Relaxed surfaces of GeAlSe (P63mc)

Miller indices refer to the conventional cell with roughly a = 3.9 Å, c = 22.5 Å. A slab's termination, or an adsorbate's site, needn't be the most stable one. Unless it was free, the lattice is the bulk crystal's, which may come from another functional.

A (0001) slab (4 Al, 4 Ge and 4 Se atoms), relaxed in r2SCAN+rVV10 with the first 4 atoms held:
12
Lattice="3.8594 0 0 -1.9297 3.3423 0 0 0 33.091" pbc="T T F"
Al 0 2.228 13.814
Se 1.93 1.114 14.885
Se 0 2.228 18.206
Al 0 0 19.278
Se 1.93 1.114 6.96
Al 0 0 8.032
Ge 0 0 10.473
Ge 0 2.228 11.372
Ge 0 0 21.72
Ge 1.93 1.114 22.618
Al 1.93 1.114 25.06
Se 0 2.228 26.131

A (10-10) slab (16 Al, 16 Ge and 16 Se atoms), relaxed in r2SCAN+rVV10:
48
Lattice="3.8594 0 0 0 22.493 0 0 0 27.2894" pbc="T T F"
Ge 0 14.818 7.251
Se 1.93 2.69 7.761
Ge 1.93 16.258 7.825
Al 0 4.262 7.857
Se 1.93 9.753 8.066
Al 1.93 18.485 8.662
Ge 0 6.338 9.035
Al 0 8.867 9.045
Se 0 19.999 9.008
Se 0 13.187 9.308
Al 1.93 2.987 10.265
Ge 1.93 5.423 10.276
Ge 1.93 16.495 10.406
Al 1.93 14.055 10.473
Se 0 1.734 11.144
Se 0 9.641 11.463
Al 0 19.726 11.479
Ge 0 17.306 11.603
Se 1.93 20.938 12.412
Ge 1.93 6.242 12.537
Al 1.93 8.684 12.588
Se 1.93 12.941 12.726
Al 0 2.715 13.453
Ge 0 5.152 13.467
Al 0 13.962 13.836
Ge 0 16.398 13.822
Se 1.93 1.695 14.563
Al 1.93 19.931 14.701
Ge 1.93 17.488 14.752
Se 1.93 9.691 14.877
Ge 0 6.059 15.686
Al 0 8.479 15.81
Se 0 20.887 15.826
Se 0 12.98 16.146
Al 1.93 2.809 16.816
Ge 1.93 5.249 16.884
Al 1.93 14.233 17.025
Ge 1.93 16.669 17.014
Se 0 1.941 17.982
Al 0 20.113 18.244
Se 0 8.753 18.281
Ge 0 17.585 18.255
Al 1.93 7.238 18.627
Se 1.93 21 19.224
Al 0 15.508 19.432
Ge 1.93 5.011 19.465
Se 1.93 13.936 19.528
Ge 0 3.572 20.038

A (11-26) slab (28 Al, 28 Ge and 28 Se atoms), relaxed in r2SCAN+rVV10 with the first 32 atoms held:
84
Lattice="6.6847 0 0 0 25.298 0 0 0 26.1255" pbc="T T F"
Ge 1.114 4.516 10.695
Ge 2.228 17.165 10.695
Al 0 0.663 10.882
Al 3.342 13.312 10.882
Al 1.114 6.687 11.812
Al 2.228 19.336 11.812
Ge 0 2.834 11.999
Ge 3.342 15.483 11.999
Se 4.456 11.476 12.107
Se 5.571 24.125 12.107
Se 5.571 7.639 12.303
Se 4.456 20.288 12.303
Ge 4.456 3.633 12.411
Ge 5.571 16.282 12.411
Al 0 12.429 12.598
Al 3.342 25.078 12.598
Al 4.456 5.804 13.528
Al 5.571 18.453 13.528
Ge 3.342 1.951 13.715
Ge 0 14.6 13.715
Se 1.114 10.593 13.823
Se 2.228 23.242 13.823
Se 2.228 6.756 14.018
Se 1.114 19.405 14.018
Ge 1.114 2.75 14.126
Ge 2.228 15.399 14.126
Al 3.342 11.546 14.313
Al 0 24.195 14.313
Al 1.114 4.921 15.244
Al 2.228 17.57 15.244
Ge 0 1.068 15.431
Ge 3.342 13.717 15.431
Se 2.223 1.687 7.041
Se 1.119 14.336 7.041
Ge 2.102 6.101 7.374
Ge 1.24 18.75 7.374
Al 0.325 2.59 8.006
Al 3.018 15.239 8.006
Ge 6.682 4.986 8.414
Ge 3.345 17.635 8.414
Al 1.017 7.928 8.647
Al 2.325 20.577 8.647
Se 5.599 0.709 8.685
Se 5.692 9.123 8.663
Se 4.428 13.358 8.685
Se 4.335 21.772 8.663
Ge 4.213 5.52 8.881
Ge 5.814 18.169 8.881
Al 3.305 1.538 9.13
Al 0.037 14.187 9.13
Al 4.485 7.664 10.082
Al 5.542 20.313 10.082
Ge 3.376 3.702 10.247
Ge 6.651 16.351 10.247
Se 1.113 12.364 10.413
Se 2.229 25.013 10.413
Se 2.249 8.552 10.68
Se 1.094 21.201 10.68
Se 4.476 9.684 15.45
Se 5.551 22.333 15.45
Se 5.569 5.869 15.714
Se 4.458 18.518 15.714
Ge 4.422 1.876 15.877
Ge 5.605 14.525 15.877
Al 0.031 10.568 16.046
Al 3.311 23.217 16.046
Al 4.494 4.038 16.995
Al 5.534 16.687 16.995
Ge 3.587 0.061 17.251
Ge 6.44 12.71 17.251
Se 2.2 4.863 17.441
Se 1.142 17.512 17.441
Se 1.24 9.11 17.465
Al 3.245 10.313 17.483
Se 2.102 21.759 17.465
Al 0.097 22.962 17.483
Ge 1.113 0.586 17.711
Ge 2.229 13.235 17.711
Al 0.789 2.983 18.118
Al 2.554 15.632 18.118
Ge 4.337 12.129 18.766
Ge 5.69 24.778 18.766
Se 5.577 3.889 19.084
Se 4.45 16.538 19.084

A (11-23) slab (24 Al, 24 Ge and 24 Se atoms), relaxed in r2SCAN+rVV10 with the first 28 atoms held:
72
Lattice="6.6847 0 0 3.3423 23.226 0 0 0 25.2392" pbc="T T F"
Ge 6.685 15.902 10.639
Se 2.228 0.646 10.698
Se 5.571 8.802 10.804
Ge 8.913 16.773 10.863
Al 6.685 1.684 10.965
Al 8.913 19.137 11.471
Ge 6.685 4.049 11.573
Se 7.799 12.019 11.632
Se 4.456 20.174 11.738
Ge 4.456 4.919 11.797
Al 3.342 13.057 11.899
Al 4.456 7.284 12.406
Ge 3.342 15.421 12.508
Se 5.571 0.165 12.566
Se 2.228 8.321 12.673
Ge 5.571 16.292 12.732
Al 3.342 1.203 12.834
Al 5.571 18.656 13.34
Ge 3.342 3.568 13.442
Se 4.456 11.538 13.501
Se 7.799 19.693 13.607
Ge 1.114 4.438 13.666
Al 6.685 12.576 13.768
Al 1.114 6.803 14.275
Ge 6.685 14.94 14.376
Se 5.571 22.91 14.435
Se 5.571 7.84 14.542
Ge 8.913 15.811 14.6
Se 2.271 1.621 6.985
Ge 7.072 5.281 7.274
Ge 7.96 17.532 7.372
Al 7.069 2.828 7.644
Se 7.787 13.185 7.922
Se 4.321 20.805 7.859
Al 8.999 19.652 8.143
Ge 4.937 5.725 8.284
Al 3.044 14.211 8.645
Ge 3.376 16.625 8.557
Se 5.624 1.208 8.818
Se 2.22 9.131 8.836
Ge 5.796 17.357 8.921
Al 3.334 2.081 9.018
Al 4.179 7.938 9.029
Ge 3.327 4.468 9.638
Al 5.539 19.721 9.57
Ge 1.024 5.435 9.815
Se 4.454 12.571 9.756
Al 6.725 13.538 10.001
Se 7.769 20.725 9.963
Al 1.145 7.809 10.487
Al 6.655 0.608 14.735
Al 8.868 18.181 15.24
Ge 6.66 3.004 15.344
Se 7.818 10.992 15.274
Se 4.463 19.129 15.487
Ge 4.354 3.94 15.653
Al 3.365 11.996 15.667
Al 4.493 6.349 16.201
Al 3.666 0.53 16.257
Ge 3.105 14.352 16.324
Se 8.933 22.428 16.28
Se 2.272 7.463 16.366
Al 5.866 17.475 16.587
Ge 5.535 15.06 16.683
Ge 1.618 3.483 17.099
Al 6.589 12.059 17.106
Se 7.799 18.507 17.32
Se 4.58 10.893 17.37
Al 0.913 5.808 17.485
Ge 3.71 2.513 17.757
Ge 7.638 14.17 17.894
Se 5.612 6.672 18.269
